Relaxed structures from a DFT study of an O vacancy holding one H in amorphous In-Ga-Zn oxide (In:Ga:Zn = 2:1:2)

They can include metastable forms and reference structures, such as a clean host or a free molecule. Learned potentials proposed many of the starting structures, and made any amorphous part.

A periodic cell (Ga14HIn28O90Zn28, charge +1), relaxed in HSE06:
161
Lattice="12.817 0 0 0 12.817 0 0 0 12.817" pbc="T T T"
Zn 6.291 0.956 0.019
Zn 8.385 7.789 0.028
Ga 0.741 0.022 0.106
In 3.573 1.818 0.149
O 2.142 5.939 0.112
Ga 3.13 7.497 0.085
O 2.224 9.031 0.204
O 5.794 9.13 0.407
Zn 10.794 11.071 0.642
O 7.017 11.981 0.614
O 8.649 9.568 0.667
O 11.955 9.505 0.782
O 11.999 12.56 0.934
O 2.467 3.403 0.982
O 2.166 0.606 1.138
Zn 11.009 7.829 1.144
O 4.113 11.238 1.285
O 9.234 1.4 1.377
O 5.247 1.893 1.402
O 12.393 2.774 1.351
Zn 11.211 4.331 1.419
O 12.068 6.12 1.419
Ga 5.841 10.692 1.388
Zn 5.618 7.651 1.592
Zn 11.214 1.258 1.715
Zn 3.081 5.159 1.791
O 3.817 7.151 1.81
Zn 8.284 12.519 1.996
Ga 1.195 3.001 2.178
In 8.318 5.389 2.343
Ga 2.878 12.117 2.256
Zn 0.185 9.687 2.389
O 9.782 11.291 2.442
O 9.855 8.124 2.622
O 1.303 11.255 2.593
Ga 8.836 9.684 2.652
Ga 5.577 3.052 2.756
O 7.327 3.585 2.809
O 7.012 10.362 2.769
O 10.011 4.062 2.928
O 4.493 4.539 2.943
H 7.599 7.58 3.019
O 1.379 4.732 3.11
In 0.279 6.447 3.212
O 6.657 7.447 3.183
O 1.123 8.244 3.199
In 8.832 2.24 3.402
Zn 3.071 8.267 3.384
O 10.721 1.167 3.617
O 7.716 0.454 3.657
O 1.414 2.096 3.787
O 4.253 9.684 3.969
O 3.1 12.587 4.007
O 12.115 10.364 4.162
In 10.722 11.968 4.205
Ga 0.931 11.606 4.339
O 5.313 2.304 4.445
In 6.287 9.29 4.398
Zn 12.358 1.712 4.519
O 8.85 6.067 4.512
Zn 10.067 7.647 4.484
O 8.641 9.309 4.615
O 11.77 6.125 4.748
In 3.383 1.693 4.81
O 3.151 6.946 4.837
Zn 1.126 3.925 4.898
In 4.237 5.216 4.888
In 10.276 4.534 4.967
Ga 7.477 12.327 5.195
O 12.588 12.759 5.168
O 12.15 3.38 5.4
O 8.772 2.974 5.457
In 3.8 11.12 5.457
Zn 6.72 3.137 5.626
O 2.895 3.629 5.619
O 6.193 5.1 5.595
Zn 7.414 6.654 5.646
O 6.117 11.111 5.583
O 1.7 10.652 5.674
O 9.262 11.9 5.693
In 12.751 9.482 6.007
O 6.241 8.117 6.075
O 10.907 8.237 6.196
O 3.836 0.343 6.456
O 7.3 0.789 6.518
In 9.565 9.913 6.459
In 12.146 6.461 6.832
In 3.038 7.689 6.769
O 0.905 7.836 6.763
In 9.091 1.557 7.14
O 10.693 4.799 7.09
O 3.847 9.692 7.124
O 11.473 10.77 7.138
O 11.104 1.577 7.16
O 3.906 5.769 7.155
Zn 12.11 12.671 7.166
O 5.862 3.086 7.436
Ga 11.934 3.26 7.352
O 0.619 4.579 7.375
In 5.53 0.963 7.54
In 5.98 9.695 7.462
In 2.67 4.173 7.701
In 5.909 5.221 7.705
O 7.83 6.223 7.785
Zn 2.557 0.665 7.946
O 8.114 9.824 7.923
O 0.722 0.471 8.218
O 3.302 2.388 8.443
O 5.839 11.674 8.394
In 9.173 4.774 8.485
O 8.6 2.874 8.677
O 2.809 7.857 8.939
O 12.349 6.523 8.991
O 5.996 8.335 9.027
In 2.912 10.001 9.041
Zn 11.557 10.138 9.033
Zn 7.712 11.388 9.094
O 12.041 3.416 9.243
In 8.102 7.944 9.162
O 8.847 0.112 9.274
O 0.786 9.911 9.323
O 2.963 12.1 9.335
Zn 0.933 7.908 9.442
O 10.175 8.776 9.353
Ga 0.348 4.894 9.467
O 5.844 1.261 9.604
O 5.213 5.025 9.604
O 2.199 5.044 9.657
In 4.767 3.027 9.792
Zn 7.751 1.688 9.942
Zn 3.8 6.376 9.899
O 11.628 11.839 9.934
In 0.864 12.283 10.024
O 9.501 5.869 10.13
In 4.968 12.114 10.282
In 11.001 7.333 10.494
Ga 10.173 12.671 10.565
O 4.124 10.192 10.793
O 6.926 10.778 10.829
In 5.697 8.76 11.074
In 12.1 2.684 11.241
O 7.571 7.819 11.163
O 10.418 1.509 11.348
O 0.087 7.755 11.311
O 0.664 1.153 11.441
O 0.191 4.559 11.412
O 3.698 3.184 11.472
O 4.316 7.24 11.554
Zn 2.265 4.378 11.719
O 7.558 2.022 11.826
O 1.305 11.348 11.938
O 4.643 0.295 12.006
Zn 9.293 5.392 11.986
O 9.616 11.646 11.988
Zn 0.536 9.473 12.196
Ga 8.02 10.828 12.276
O 10.185 7.076 12.397
Zn 3.173 10.621 12.461
Ga 9.185 2.221 12.564
O 10.102 3.827 12.64
Zn 0.266 6.219 12.559
